Relaxed structures from a DFT study of Mg on Si's site next to S on O's site in SiO2 (P3221)

They can include metastable forms, forms that only their symmetry keeps from distorting, and reference structures, such as a clean host or a free molecule. Many lattices were held, and may come from another functional. Learned potentials proposed many of the starting structures, and made any amorphous part.

A supercell with the defect (1 Mg, 95 O, 1 S and 47 Si atoms, charge -2), relaxed in r2SCAN:
144
Lattice="-12.2981 4.2602 0 -2.4596 -12.7805 0 7.3788 4.2602 10.8321" pbc="T T T"
Si -8.464 -6.289 0.047
Si -1.174 -1.994 0.055
O -11.496 -5.838 0.546
O -4.619 -10.182 0.633
O -6.943 -6.06 0.559
O -2.184 -5.96 0.57
O -7.108 2.561 0.585
O -9.585 -1.783 0.652
O -4.664 -1.754 0.668
O -12.015 2.396 0.705
O -12.038 -2.548 1.15
O -7.111 -2.509 1.131
O -9.521 1.746 1.11
O -4.655 1.84 1.094
O -4.548 -6.759 1.197
O -2.207 -2.449 1.218
S -1.964 -11.599 1.41
O -9.263 -6.809 1.351
Si -1.22 -6.548 1.733
Si -6.109 2.047 1.743
Si -6.03 -6.56 1.795
Si -10.826 -6.504 1.787
Si -8.56 -2.268 1.801
Si -3.683 -2.291 1.841
Si -10.949 1.947 1.824
Si -3.741 -10.814 1.864
O -11.434 -7.901 2.39
O -6.565 -7.941 2.437
O -1.766 -7.896 2.413
O -4.181 -3.711 2.429
O -11.422 0.531 2.448
O -6.615 0.647 2.374
O -9.045 -3.651 2.46
O -2.239 0.781 2.453
O -1.107 -5.41 2.898
O -6.036 3.132 2.94
O -3.703 -9.641 3.014
O -6.039 -5.45 2.979
O 1.486 -1.244 3.022
O -8.452 -1.136 2.952
O -10.802 -5.514 3.102
O -3.702 -1.258 3.087
Si -9.934 4.282 3.539
Si -2.668 -8.553 3.576
Si -7.522 -8.544 3.596
Si -5.104 -4.304 3.622
Si -0.141 -4.306 3.564
Si -7.494 0.008 3.573
Si -9.928 -4.296 3.653
Si -2.828 -0.033 3.682
O -1.033 -3.102 4.165
O -8.418 -7.39 4.274
O -3.553 -7.383 4.254
O -10.87 -3.149 4.29
O -6.023 -3.148 4.262
O -8.417 1.134 4.261
O 1.445 1.076 4.342
O -3.775 0.944 4.546
O -1.69 -9.178 4.712
O -6.508 -0.619 4.686
O -1.66 -0.607 4.65
O -4.138 3.557 4.739
O -8.951 3.685 4.692
O -4.175 -4.914 4.797
O 0.726 -4.934 4.773
O -8.93 -4.841 4.806
Si -1.118 -1.971 5.319
Si -8.483 -6.261 5.425
Si -3.625 -6.294 5.43
Si 1.306 -6.283 5.438
Si -6.063 -1.996 5.406
Si -8.491 2.313 5.368
Si 1.316 2.257 5.414
Si -3.677 2.225 5.52
O 0.326 -1.697 5.986
O -7.029 2.596 5.993
O -7.023 -6.068 6.068
O -2.16 -6.032 6.054
O -4.613 -1.821 6.085
O -9.576 -1.707 6.123
O -2.177 2.442 6.076
O 2.75 2.563 6.097
O -2.113 -2.492 6.471
O -7.132 -2.412 6.524
O 2.778 -2.413 6.53
O -4.6 -6.872 6.585
O 0.293 -6.813 6.58
O 0.301 1.787 6.588
O -7.069 6.052 6.568
O -4.629 1.905 6.779
Si -6.046 -6.583 7.249
Si -1.156 -6.527 7.217
Si -3.553 -2.357 7.194
Si 1.316 -2.187 7.171
Si -1.157 1.98 7.245
Si 3.778 2.042 7.227
Si -8.531 -2.185 7.278
Si -6.161 2.069 7.251
O -3.929 -3.827 7.742
O -6.785 0.686 7.745
O 0.753 -3.559 7.809
O -1.682 -7.905 7.869
O -9.021 -3.603 7.886
O -1.638 0.593 7.907
O 3.27 0.657 7.884
O -4.194 4.84 7.883
O 1.363 -1.064 8.335
O -5.931 -5.467 8.382
O -1.058 -5.387 8.353
O 3.781 -5.334 8.439
O -3.432 -1.245 8.367
O -1.106 3.125 8.394
O -6.173 3.173 8.435
O 3.866 3.154 8.393
Si -5.052 -4.189 8.904
Si 2.349 -8.488 9.046
Si -0.143 -4.218 8.986
Si 4.659 -4.097 9.05
Si 2.283 0.067 9.024
Si -0.19 4.294 9.025
Si -2.566 -0.082 9.065
Si -5.141 4.246 9.056
O -5.918 -2.924 9.168
O 3.623 -2.895 9.493
O 1.339 1.249 9.599
O -1.114 5.476 9.604
O 1.395 -7.355 9.677
O -1.1 -3.125 9.681
O -3.525 1.067 9.669
O -6.04 5.4 9.727
O 0.827 -4.829 10.117
O -4.201 -4.798 10.175
O -1.589 -0.638 10.228
O -4.185 3.563 10.163
O 5.71 3.638 10.213
O 0.725 3.705 10.228
O 3.137 -0.5 10.276
O -6.725 -0.126 10.279
Mg -5.819 -1.717 10.616
Si 1.33 -6.198 10.807
Si 3.716 -1.932 10.789
Si -3.652 2.187 10.82
Si 1.266 2.304 10.822
Si -1.196 6.603 10.773
